Relaxed crystal structures

Y2Ni3Sn5 (Cmc21), relaxed in r2SCAN:
{"group": "Cmc2_1", "cell": {"a": 4.322, "b": 25.907, "c": 7.15}, "sites": [["Y", "4a", 0, 0.0258, 0], ["Y", "4a", 0, 0.328, 0.0058], ["Ni", "4a", 0, 0.1055, 0.7432], ["Ni", "4a", 0, 0.2783, 0.5295], ["Ni", "4a", 0, 0.4502, 0.7778], ["Sn", "4a", 0, 0.0928, 0.3763], ["Sn", "4a", 0, 0.2021, 0.8111], ["Sn", "4a", 0, 0.2143, 0.232], ["Sn", "4a", 0, 0.3799, 0.499], ["Sn", "4a", 0, 0.452, 0.1633]]}

Na2Au3Sn5 (Cmc21), relaxed in r2SCAN:
{"group": "Cmc2_1", "cell": {"a": 4.591, "b": 27.06, "c": 7.603}, "sites": [["Na", "4a", 0, 0.0231, 0], ["Na", "4a", 0, 0.3271, 0.0578], ["Au", "4a", 0, 0.1068, 0.7476], ["Au", "4a", 0, 0.2787, 0.5603], ["Au", "4a", 0, 0.4507, 0.7797], ["Sn", "4a", 0, 0.0971, 0.3798], ["Sn", "4a", 0, 0.2062, 0.2724], ["Sn", "4a", 0, 0.2061, 0.8452], ["Sn", "4a", 0, 0.3838, 0.4913], ["Sn", "4a", 0, 0.4519, 0.1597]]}

Y2Rh3In5 (Cmc21), relaxed in r2SCAN:
{"group": "Cmc2_1", "cell": {"a": 4.43, "b": 26.166, "c": 7.236}, "sites": [["Y", "4a", 0, 0.0267, 0], ["Y", "4a", 0, 0.3244, 0.1019], ["Rh", "4a", 0, 0.1101, 0.765], ["Rh", "4a", 0, 0.2699, 0.6119], ["Rh", "4a", 0, 0.4553, 0.7832], ["In", "4a", 0, 0.0971, 0.3859], ["In", "4a", 0, 0.2063, 0.9063], ["In", "4a", 0, 0.2092, 0.3114], ["In", "4a", 0, 0.3736, 0.5398], ["In", "4a", 0, 0.4472, 0.1681]]}

Pr2Au3In5 (Cmc21), relaxed in r2SCAN:
{"group": "Cmc2_1", "cell": {"a": 4.645, "b": 27.036, "c": 7.513}, "sites": [["Pr", "4a", 0, 0.02, 0], ["Pr", "4a", 0, 0.326, 0.031], ["Au", "4a", 0, 0.1078, 0.7404], ["Au", "4a", 0, 0.2759, 0.5345], ["Au", "4a", 0, 0.4523, 0.7853], ["In", "4a", 0, 0.1006, 0.3552], ["In", "4a", 0, 0.2079, 0.2406], ["In", "4a", 0, 0.2071, 0.8274], ["In", "4a", 0, 0.3796, 0.504], ["In", "4a", 0, 0.4481, 0.1706]]}

Y2Ni3In5 (Cmc21), relaxed in r2SCAN:
{"group": "Cmc2_1", "cell": {"a": 4.358, "b": 25.814, "c": 7.019}, "sites": [["Y", "4a", 0, 0.0236, 0], ["Y", "4a", 0, 0.3264, 0.0693], ["Ni", "4a", 0, 0.109, 0.7494], ["Ni", "4a", 0, 0.2723, 0.5777], ["Ni", "4a", 0, 0.454, 0.7814], ["In", "4a", 0, 0.096, 0.3725], ["In", "4a", 0, 0.2059, 0.8689], ["In", "4a", 0, 0.2109, 0.2787], ["In", "4a", 0, 0.375, 0.5273], ["In", "4a", 0, 0.448, 0.1715]]}
